Relaxed structures from a DFT study of Be on Ag's site at the intrinsic stacking fault on (111) in Ag (Fm-3m)

They can include metastable forms, forms that only their symmetry keeps from distorting, and reference structures, such as a clean host or a free molecule. Many lattices were held, and may come from another functional. Learned potentials proposed many of the starting structures, and made any amorphous part.

A periodic cell with the fault and a point defect at one site (131 Ag and 1 Be atoms), relaxed in r2SCAN:
132
Lattice="8.7106 -5.0291 0 0 10.0582 0 0 0 26.1051" pbc="T T T"
Ag 5.808 -3.353 2.364
Ag 1.452 -0.838 2.365
Ag 4.356 -0.838 2.366
Ag 7.26 -0.839 2.364
Ag 0.001 1.676 2.365
Ag 2.903 1.676 2.365
Ag 5.806 1.676 2.364
Ag 1.452 4.192 2.366
Ag 4.354 4.19 2.364
Ag 7.258 4.191 2.366
Ag 0 6.707 2.364
Ag 2.903 6.707 2.364
Ag 7.26 -4.192 4.743
Ag 2.903 -1.675 4.743
Ag 5.81 -1.678 4.741
Ag 1.452 0.838 4.743
Ag 4.354 0.838 4.743
Ag 7.259 0.838 4.737
Ag 0.001 3.352 4.743
Ag 2.902 3.352 4.743
Ag 5.804 3.351 4.741
Ag 1.452 5.871 4.741
Ag 4.355 5.867 4.737
Ag 0 8.383 4.743
Ag 4.358 -2.516 7.11
Ag 7.269 -2.52 7.127
Ag 0.003 0.002 7.127
Ag 2.901 0.002 7.127
Ag 5.81 -0.002 7.11
Ag 1.452 2.511 7.127
Ag 4.345 2.509 7.127
Ag 7.256 2.513 7.11
Ag 0 5.032 7.11
Ag 2.903 5.032 7.11
Ag 5.804 5.027 7.11
Ag 1.452 7.555 7.127
Ag 1.452 -0.8 9.54
Ag 4.367 -0.845 9.475
Ag 7.27 -0.843 9.486
Ag 0.033 1.657 9.54
Ag 2.871 1.657 9.54
Ag 5.797 1.669 9.486
Ag 8.709 1.688 9.486
Ag 1.452 4.205 9.475
Ag 4.344 4.186 9.486
Ag 7.247 4.184 9.475
Ag 2.905 6.717 9.486
Ag 5.817 6.698 9.486
Ag 7.319 -4.201 11.851
Ag 5.815 -1.681 11.851
Ag 2.882 -1.619 11.851
Be 1.452 0.838 11.85
Ag 4.295 0.828 11.851
Ag 7.259 0.838 11.851
Ag 0.039 3.305 11.851
Ag 2.865 3.305 11.851
Ag 5.799 3.348 11.851
Ag 1.452 5.877 11.851
Ag 4.355 5.867 11.851
Ag 0.022 8.439 11.851
Ag 5.816 -3.358 14.22
Ag 1.452 -0.802 14.167
Ag 4.366 -0.844 14.23
Ag 7.268 -0.843 14.22
Ag 0.032 1.658 14.167
Ag 2.872 1.658 14.167
Ag 5.798 1.671 14.22
Ag 1.452 4.203 14.23
Ag 4.346 4.186 14.22
Ag 7.248 4.185 14.23
Ag 0 6.716 14.22
Ag 2.903 6.716 14.22
Ag 7.266 -4.187 16.587
Ag 2.897 -1.672 16.587
Ag 5.808 -1.677 16.599
Ag 1.452 0.838 16.586
Ag 4.348 0.842 16.587
Ag 7.259 0.838 16.597
Ag 0 3.345 16.587
Ag 2.903 3.345 16.587
Ag 5.807 3.352 16.599
Ag 1.452 5.868 16.599
Ag 4.355 5.867 16.597
Ag 0.007 8.386 16.587
Ag 4.353 -2.514 18.968
Ag 7.259 -2.515 18.968
Ag 0.001 0 18.966
Ag 2.903 0 18.966
Ag 5.805 0.001 18.968
Ag 1.452 2.514 18.966
Ag 4.355 2.514 18.968
Ag 7.261 2.515 18.968
Ag 0 5.027 18.968
Ag 2.904 5.027 18.968
Ag 5.809 5.03 18.968
Ag 1.452 7.544 18.968
Ag 5.807 -3.352 21.342
Ag 1.452 -0.838 21.343
Ag 4.354 -0.838 21.343
Ag 7.259 -0.838 21.342
Ag 0 1.676 21.343
Ag 2.903 1.676 21.343
Ag 5.807 1.677 21.342
Ag 1.452 4.19 21.343
Ag 4.356 4.191 21.342
Ag 7.26 4.191 21.343
Ag 0 6.705 21.342
Ag 2.903 6.705 21.342
Ag 7.259 -4.191 23.718
Ag 2.903 -1.677 23.718
Ag 5.807 -1.676 23.718
Ag 1.452 0.838 23.719
Ag 4.355 0.838 23.718
Ag 7.259 0.838 23.718
Ag 0 3.353 23.718
Ag 2.904 3.353 23.718
Ag 5.807 3.353 23.718
Ag 1.452 5.867 23.718
Ag 4.355 5.867 23.718
Ag 0 8.382 23.718
Ag 4.355 -2.514 26.094
Ag 7.259 -2.515 26.094
Ag 0 0 26.094
Ag 2.903 0 26.094
Ag 5.807 0 26.094
Ag 1.452 2.514 26.094
Ag 4.355 2.514 26.094
Ag 7.259 2.515 26.094
Ag 0 5.029 26.094
Ag 2.903 5.029 26.094
Ag 5.807 5.029 26.094
Ag 1.452 7.544 26.094

A periodic cell with the fault and a point defect at one site (131 Ag and 1 Be atoms), relaxed in r2SCAN:
132
Lattice="8.7106 -5.0291 0 0 10.0582 0 0 0 26.1051" pbc="T T T"
Ag 5.807 -3.353 2.365
Ag 1.452 -0.837 2.37
Ag 4.355 -0.837 2.37
Ag 7.262 -0.84 2.37
Ag 0.001 1.676 2.37
Ag 2.904 1.676 2.37
Ag 5.806 1.676 2.37
Ag 1.453 4.19 2.37
Ag 4.354 4.19 2.37
Ag 7.256 4.189 2.37
Ag 0 6.705 2.365
Ag 2.904 6.709 2.37
Ag 5.81 -1.678 4.738
Ag 7.262 0.836 4.738
Ag 8.708 3.351 4.738
Ag 1.452 5.871 4.738
Ag 4.355 5.871 4.738
Ag 7.256 5.865 4.738
Ag 2.904 -1.664 4.753
Ag 1.455 0.84 4.751
Ag 4.353 0.84 4.751
Ag 0.01 3.347 4.753
Ag 2.904 3.35 4.751
Ag 5.797 3.347 4.753
Ag 4.355 -2.503 7.114
Ag 7.268 -2.52 7.114
Ag 5.816 -0.005 7.103
Ag 7.249 2.509 7.114
Ag 0.01 5.024 7.114
Ag 2.904 5.04 7.103
Ag 5.797 5.024 7.114
Ag 8.701 5.024 7.103
Ag 1.452 7.555 7.114
Ag 2.904 0.038 7.162
Ag 1.485 2.495 7.162
Ag 4.322 2.495 7.162
Ag 5.807 -3.353 9.474
Ag 1.481 -0.786 9.475
Ag 4.326 -0.786 9.475
Ag 7.259 -0.839 9.474
Ag 0.06 1.676 9.475
Be 2.904 1.676 9.473
Ag 5.748 1.676 9.475
Ag 1.482 4.14 9.475
Ag 4.325 4.14 9.475
Ag 7.258 4.191 9.474
Ag 0 6.705 9.474
Ag 2.904 6.706 9.474
Ag 7.268 -4.187 11.839
Ag 5.799 -1.67 11.839
Ag 8.703 -1.672 11.849
Ag 7.25 0.842 11.839
Ag 1.484 0.857 11.792
Ag 4.323 0.857 11.792
Ag 2.904 3.316 11.792
Ag 5.815 3.357 11.849
Ag 1.453 5.858 11.839
Ag 4.354 5.858 11.839
Ag 0.008 8.388 11.839
Ag 2.904 8.373 11.849
Ag 5.807 -3.353 14.22
Ag 1.452 -0.831 14.213
Ag 4.355 -0.831 14.213
Ag 7.259 -0.838 14.223
Ag 0.006 1.673 14.213
Ag 2.904 1.676 14.214
Ag 5.801 1.673 14.213
Ag 1.458 4.187 14.213
Ag 4.349 4.187 14.213
Ag 7.259 4.191 14.223
Ag 0 6.705 14.22
Ag 2.904 6.705 14.223
Ag 7.26 -4.19 16.597
Ag 2.904 -1.675 16.595
Ag 5.806 -1.676 16.597
Ag 1.452 0.838 16.597
Ag 4.355 0.838 16.597
Ag 7.258 0.839 16.597
Ag 0.001 3.352 16.595
Ag 2.904 3.352 16.597
Ag 5.806 3.352 16.595
Ag 1.451 5.866 16.597
Ag 4.356 5.866 16.597
Ag 0.001 8.382 16.597
Ag 4.355 -2.514 18.972
Ag 7.259 -2.514 18.972
Ag 0.001 0 18.972
Ag 2.904 0 18.972
Ag 5.807 0 18.972
Ag 1.452 2.514 18.972
Ag 4.355 2.514 18.972
Ag 7.259 2.515 18.972
Ag 0 5.029 18.972
Ag 2.904 5.028 18.972
Ag 5.807 5.029 18.972
Ag 1.452 7.544 18.972
Ag 5.807 -3.353 21.347
Ag 1.452 -0.838 21.348
Ag 4.355 -0.838 21.348
Ag 7.259 -0.838 21.347
Ag 0 1.676 21.348
Ag 2.904 1.676 21.348
Ag 5.807 1.676 21.348
Ag 1.452 4.191 21.348
Ag 4.355 4.191 21.348
Ag 7.259 4.191 21.347
Ag 0 6.705 21.347
Ag 2.904 6.705 21.347
Ag 7.259 -4.191 23.723
Ag 2.904 -1.676 23.723
Ag 5.807 -1.676 23.723
Ag 1.452 0.838 23.724
Ag 4.355 0.838 23.724
Ag 7.259 0.838 23.723
Ag 0 3.353 23.723
Ag 2.904 3.352 23.724
Ag 5.807 3.353 23.723
Ag 1.452 5.867 23.723
Ag 4.355 5.867 23.723
Ag 0 8.382 23.723
Ag 4.355 -2.514 26.098
Ag 7.26 -2.515 26.098
Ag -0.001 0 26.099
Ag 2.904 0 26.099
Ag 5.808 0 26.099
Ag 1.452 2.514 26.099
Ag 4.355 2.514 26.099
Ag 7.258 2.514 26.098
Ag 0.001 5.028 26.098
Ag 2.904 5.03 26.099
Ag 5.806 5.028 26.098
Ag 1.452 7.545 26.098

A periodic cell with the fault and a point defect at one site (131 Ag and 1 Be atoms), relaxed in r2SCAN:
132
Lattice="8.7106 -5.0291 0 0 10.0582 0 0 0 26.1051" pbc="T T T"
Ag 4.359 -2.517 -0.002
Ag 7.26 -2.515 0
Ag 0 0 0
Ag 2.902 -0.001 0
Ag 1.45 2.514 0
Ag 4.351 2.512 -0.002
Ag 7.259 2.516 0
Ag 0 5.034 -0.002
Ag 5.808 5.028 0
Ag 1.452 7.545 0
Ag 5.818 -3.359 2.384
Ag 1.449 -0.837 2.382
Ag 4.359 -0.84 2.366
Ag 7.259 -0.834 2.366
Ag 0 1.673 2.382
Ag 2.892 1.67 2.384
Ag 5.804 1.675 2.366
Ag 1.452 4.195 2.366
Ag 4.352 4.189 2.366
Ag 7.262 4.192 2.382
Ag 0 6.718 2.384
Ag 2.907 6.704 2.366
Ag 2.913 -1.682 4.731
Ag 5.818 -1.682 4.743
Ag 4.345 0.832 4.743
Ag 7.259 0.85 4.743
Ag 2.893 3.347 4.743
Ag 5.797 3.347 4.731
Ag 0 3.364 4.731
Ag 1.452 5.879 4.743
Ag 4.366 5.861 4.743
Ag 7.293 -4.21 4.794
Ag 1.418 0.819 4.794
Ag 0 8.421 4.794
Ag 7.289 -2.567 7.103
Ag 4.356 -2.515 7.103
Be 0 0 7.102
Ag 2.843 0 7.103
Ag 5.807 0 7.103
Ag 1.421 2.462 7.103
Ag 4.355 2.514 7.103
Ag 7.289 2.567 7.103
Ag 0 5.029 7.103
Ag 2.904 5.029 7.103
Ag 5.868 5.029 7.103
Ag 1.421 7.596 7.103
Ag 1.418 -0.819 9.413
Ag 0 1.637 9.413
Ag 7.293 4.21 9.413
Ag 5.798 -3.347 9.475
Ag 7.259 -0.85 9.462
Ag 4.345 -0.832 9.462
Ag 2.913 1.682 9.475
Ag 5.817 1.682 9.462
Ag 1.452 4.179 9.462
Ag 4.366 4.197 9.462
Ag 0 6.694 9.475
Ag 2.893 6.711 9.462
Ag 7.261 -4.192 11.829
Ag 2.894 -1.671 11.827
Ag 5.804 -1.675 11.842
Ag 1.449 0.837 11.829
Ag 4.358 0.84 11.842
Ag 7.259 0.835 11.842
Ag 0 3.341 11.827
Ag 2.906 3.354 11.842
Ag 5.817 3.358 11.827
Ag 1.452 5.864 11.842
Ag 4.353 5.869 11.842
Ag 0 8.385 11.829
Ag 5.809 -3.354 14.221
Ag 1.451 -0.838 14.218
Ag 4.354 -0.839 14.22
Ag 7.26 -0.839 14.22
Ag 0 1.676 14.218
Ag 2.902 1.676 14.221
Ag 5.807 1.678 14.22
Ag 1.451 4.19 14.22
Ag 4.357 4.19 14.22
Ag 7.259 4.191 14.218
Ag 0 6.707 14.221
Ag 2.903 6.707 14.22
Ag 7.259 -4.191 16.599
Ag 2.903 -1.676 16.599
Ag 5.807 -1.677 16.599
Ag 1.451 0.838 16.599
Ag 4.355 0.838 16.599
Ag 7.259 0.838 16.599
Ag 0 3.352 16.599
Ag 2.903 3.353 16.599
Ag 5.808 3.353 16.599
Ag 1.452 5.868 16.599
Ag 4.356 5.867 16.599
Ag 0 8.383 16.599
Ag 4.355 -2.515 18.975
Ag 7.259 -2.515 18.976
Ag 0 0 18.976
Ag 2.903 0 18.976
Ag 5.807 0 18.975
Ag 1.452 2.514 18.976
Ag 4.355 2.515 18.975
Ag 7.259 2.515 18.976
Ag 0 5.029 18.975
Ag 2.904 5.029 18.975
Ag 5.807 5.029 18.976
Ag 1.452 7.544 18.976
Ag 5.808 -3.353 21.351
Ag 1.452 -0.838 21.353
Ag 4.355 -0.838 21.351
Ag 7.259 -0.838 21.351
Ag 0 1.676 21.353
Ag 2.903 1.676 21.351
Ag 5.807 1.676 21.351
Ag 1.452 4.191 21.351
Ag 4.355 4.191 21.351
Ag 7.259 4.191 21.353
Ag 0 6.706 21.351
Ag 2.903 6.706 21.351
Ag 7.259 -4.191 23.729
Ag 2.904 -1.677 23.728
Ag 5.808 -1.677 23.726
Ag 1.452 0.838 23.729
Ag 4.354 0.838 23.726
Ag 7.259 0.84 23.726
Ag 0 3.354 23.728
Ag 2.902 3.352 23.726
Ag 5.806 3.352 23.728
Ag 1.452 5.869 23.726
Ag 4.357 5.867 23.726
Ag 0 8.382 23.729
Ag 5.807 0 26.098
Ag 2.904 5.029 26.098

A periodic cell with the fault and a point defect at one site (131 Ag and 1 Be atoms), relaxed in r2SCAN:
132
Lattice="8.7106 -5.0291 0 0 10.0582 0 0 0 26.1051" pbc="T T T"
Ag 4.356 -2.502 -0.001
Ag 7.269 -2.521 -0.001
Ag 7.248 2.508 -0.001
Ag 0.011 5.023 -0.001
Ag 5.796 5.023 -0.001
Ag 1.451 7.556 -0.001
Ag 2.904 0.039 0.05
Ag 1.486 2.495 0.05
Ag 4.321 2.495 0.05
Ag 5.807 -3.353 2.359
Ag 1.482 -0.786 2.359
Ag 4.325 -0.786 2.359
Ag 7.259 -0.838 2.359
Ag 0.06 1.676 2.359
Be 2.904 1.676 2.36
Ag 5.747 1.676 2.359
Ag 1.482 4.139 2.359
Ag 4.325 4.139 2.359
Ag 7.259 4.191 2.359
Ag 0 6.705 2.359
Ag 2.904 6.706 2.359
Ag 7.269 -4.185 4.718
Ag 5.797 -1.671 4.718
Ag 8.701 -1.671 4.73
Ag 7.249 0.844 4.718
Ag 1.485 0.858 4.669
Ag 4.322 0.858 4.669
Ag 2.904 3.314 4.669
Ag 5.817 3.358 4.73
Ag 1.452 5.856 4.718
Ag 4.356 5.856 4.718
Ag 0.01 8.387 4.718
Ag 2.904 8.371 4.73
Ag 7.256 -2.513 7.095
Ag 0.01 0.006 7.079
Ag 2.904 0.003 7.081
Ag 5.797 0.006 7.079
Ag 8.707 0.002 7.095
Ag 1.454 2.513 7.081
Ag 4.353 2.513 7.081
Ag 7.262 2.517 7.095
Ag 2.904 5.017 7.079
Ag 5.81 5.031 7.095
Ag 1.452 7.54 7.095
Ag 4.355 7.54 7.095
Ag 5.807 -3.353 9.468
Ag 1.453 -0.838 9.462
Ag 4.354 -0.838 9.462
Ag 7.255 -0.836 9.464
Ag 0.001 1.677 9.462
Ag 2.904 1.676 9.462
Ag 5.806 1.677 9.462
Ag 1.452 4.19 9.462
Ag 4.355 4.19 9.462
Ag 7.262 4.193 9.464
Ag 0 6.705 9.468
Ag 2.904 6.701 9.464
Ag 7.26 -4.19 11.845
Ag 2.904 -1.677 11.843
Ag 5.806 -1.676 11.845
Ag 1.452 0.838 11.843
Ag 4.355 0.838 11.843
Ag 7.258 0.839 11.845
Ag -0.001 3.353 11.843
Ag 2.904 3.352 11.843
Ag 5.808 3.353 11.843
Ag 1.452 5.866 11.845
Ag 4.355 5.866 11.845
Ag 0.001 8.383 11.845
Ag 5.807 -3.353 14.228
Ag 1.452 -0.838 14.228
Ag 4.355 -0.838 14.228
Ag 7.259 -0.838 14.228
Ag 0 1.676 14.228
Ag 2.904 1.676 14.228
Ag 5.807 1.676 14.228
Ag 1.452 4.191 14.228
Ag 4.355 4.191 14.228
Ag 7.259 4.191 14.228
Ag 0 6.705 14.228
Ag 2.904 6.706 14.228
Ag 7.259 -4.191 16.608
Ag 2.904 -1.676 16.608
Ag 5.807 -1.676 16.608
Ag 1.452 0.838 16.609
Ag 4.355 0.838 16.609
Ag 7.259 0.838 16.608
Ag 0.001 3.352 16.608
Ag 2.904 3.352 16.609
Ag 5.806 3.352 16.608
Ag 1.452 5.867 16.608
Ag 4.355 5.867 16.608
Ag 0 8.382 16.608
Ag 4.355 -2.513 18.984
Ag 7.26 -2.515 18.984
Ag -0.001 0 18.985
Ag 2.904 0 18.986
Ag 5.808 0 18.985
Ag 1.452 2.514 18.986
Ag 4.355 2.514 18.986
Ag 7.258 2.514 18.984
Ag 0.001 5.028 18.984
Ag 2.904 5.03 18.985
Ag 5.806 5.028 18.984
Ag 1.452 7.545 18.984
Ag 5.807 -3.353 21.356
Ag 1.452 -0.837 21.362
Ag 4.356 -0.837 21.362
Ag 7.263 -0.84 21.361
Ag 0.001 1.676 21.362
Ag 2.904 1.676 21.363
Ag 5.806 1.676 21.362
Ag 1.453 4.19 21.362
Ag 4.354 4.19 21.362
Ag 7.255 4.189 21.361
Ag 0 6.705 21.356
Ag 2.904 6.71 21.361
Ag 2.904 -1.664 23.745
Ag 5.811 -1.678 23.729
Ag 1.455 0.84 23.744
Ag 4.353 0.84 23.744
Ag 7.262 0.836 23.729
Ag 0.011 3.346 23.745
Ag 2.904 3.35 23.744
Ag 5.796 3.346 23.745
Ag 8.707 3.351 23.729
Ag 1.452 5.871 23.729
Ag 4.355 5.871 23.729
Ag 7.255 5.865 23.729
Ag 5.817 -0.006 26.093
Ag 2.904 5.041 26.093
Ag 8.7 5.023 26.093

A periodic cell with the fault and a point defect at one site (131 Ag and 1 Be atoms), relaxed in r2SCAN:
132
Lattice="8.7106 -5.0291 0 0 10.0582 0 0 0 26.1051" pbc="T T T"
Ag 1.418 -0.819 2.299
Ag 4.345 -0.832 2.347
Ag 7.259 -0.85 2.347
Ag 0 1.638 2.299
Ag 5.817 1.682 2.347
Ag 1.452 4.179 2.347
Ag 4.365 4.197 2.347
Ag 7.292 4.21 2.299
Ag 2.893 6.711 2.347
Ag 5.798 -3.347 2.359
Ag 2.913 1.682 2.359
Ag 0 6.695 2.359
Ag 7.262 -4.193 4.71
Ag 2.893 -1.67 4.707
Ag 5.804 -1.675 4.722
Ag 1.449 0.837 4.71
Ag 4.358 0.84 4.722
Ag 7.259 0.835 4.722
Ag 0 3.341 4.707
Ag 2.906 3.354 4.722
Ag 5.817 3.359 4.707
Ag 1.452 5.864 4.722
Ag 4.353 5.869 4.722
Ag 0 8.385 4.71
Ag 4.352 -2.513 7.092
Ag 7.259 -2.516 7.091
Ag 0 0 7.091
Ag 2.903 0.001 7.091
Ag 5.807 0 7.096
Ag 1.452 2.514 7.091
Ag 4.358 2.516 7.092
Ag 7.26 2.515 7.091
Ag 0 5.026 7.092
Ag 2.904 5.029 7.096
Ag 5.808 5.03 7.091
Ag 1.451 7.544 7.091
Ag 5.807 -3.352 9.468
Ag 1.452 -0.838 9.468
Ag 4.354 -0.838 9.469
Ag 7.259 -0.839 9.469
Ag 0 1.676 9.468
Ag 2.904 1.677 9.468
Ag 5.808 1.677 9.469
Ag 1.452 4.19 9.469
Ag 4.356 4.191 9.469
Ag 7.259 4.191 9.468
Ag 0 6.705 9.468
Ag 2.903 6.706 9.469
Ag 7.259 -4.191 11.848
Ag 2.903 -1.676 11.849
Ag 5.807 -1.676 11.848
Ag 1.452 0.838 11.848
Ag 4.355 0.838 11.848
Ag 7.259 0.838 11.848
Ag 0 3.352 11.849
Ag 2.903 3.353 11.848
Ag 5.808 3.353 11.849
Ag 1.452 5.867 11.848
Ag 4.355 5.867 11.848
Ag 0 8.382 11.848
Ag 5.808 -3.353 14.232
Ag 1.452 -0.838 14.233
Ag 4.355 -0.838 14.232
Ag 7.259 -0.838 14.232
Ag 0 1.676 14.233
Ag 2.903 1.676 14.232
Ag 5.807 1.676 14.232
Ag 1.452 4.191 14.232
Ag 4.355 4.191 14.232
Ag 7.259 4.191 14.233
Ag 0 6.706 14.232
Ag 2.903 6.705 14.232
Ag 7.259 -4.191 16.613
Ag 2.904 -1.677 16.613
Ag 5.808 -1.677 16.612
Ag 1.452 0.838 16.613
Ag 4.354 0.838 16.612
Ag 7.259 0.839 16.612
Ag 0 3.353 16.613
Ag 2.903 3.352 16.612
Ag 5.807 3.352 16.613
Ag 1.452 5.868 16.612
Ag 4.356 5.867 16.612
Ag 0 8.382 16.613
Ag 4.358 -2.516 18.989
Ag 7.26 -2.515 18.99
Ag 0 0 18.989
Ag 2.903 -0.001 18.99
Ag 5.807 0 18.985
Ag 1.451 2.514 18.99
Ag 4.352 2.513 18.989
Ag 7.259 2.516 18.99
Ag 0 5.032 18.989
Ag 2.904 5.029 18.985
Ag 5.808 5.029 18.99
Ag 1.452 7.545 18.99
Ag 5.817 -3.359 21.373
Ag 1.449 -0.837 21.37
Ag 4.358 -0.84 21.358
Ag 7.259 -0.835 21.358
Ag 0 1.673 21.37
Ag 2.893 1.67 21.373
Ag 5.804 1.675 21.358
Ag 1.452 4.194 21.358
Ag 4.353 4.189 21.358
Ag 7.262 4.193 21.37
Ag 0 6.717 21.373
Ag 2.906 6.704 21.358
Ag 2.913 -1.682 23.722
Ag 5.817 -1.682 23.734
Ag 4.345 0.832 23.734
Ag 7.259 0.85 23.734
Ag 2.893 3.347 23.734
Ag 5.798 3.347 23.722
Ag 0 3.363 23.722
Ag 1.452 5.879 23.734
Ag 4.365 5.861 23.734
Ag 7.292 -4.21 23.782
Ag 1.418 0.819 23.782
Ag 0 8.42 23.782
Ag 7.289 -2.566 26.093
Ag 4.355 -2.515 26.093
Be 0 0 26.093
Ag 2.844 0 26.093
Ag 5.807 0 26.093
Ag 1.422 2.463 26.093
Ag 4.355 2.515 26.093
Ag 7.289 2.566 26.093
Ag 0 5.029 26.093
Ag 2.904 5.029 26.093
Ag 5.867 5.029 26.093
Ag 1.422 7.595 26.093
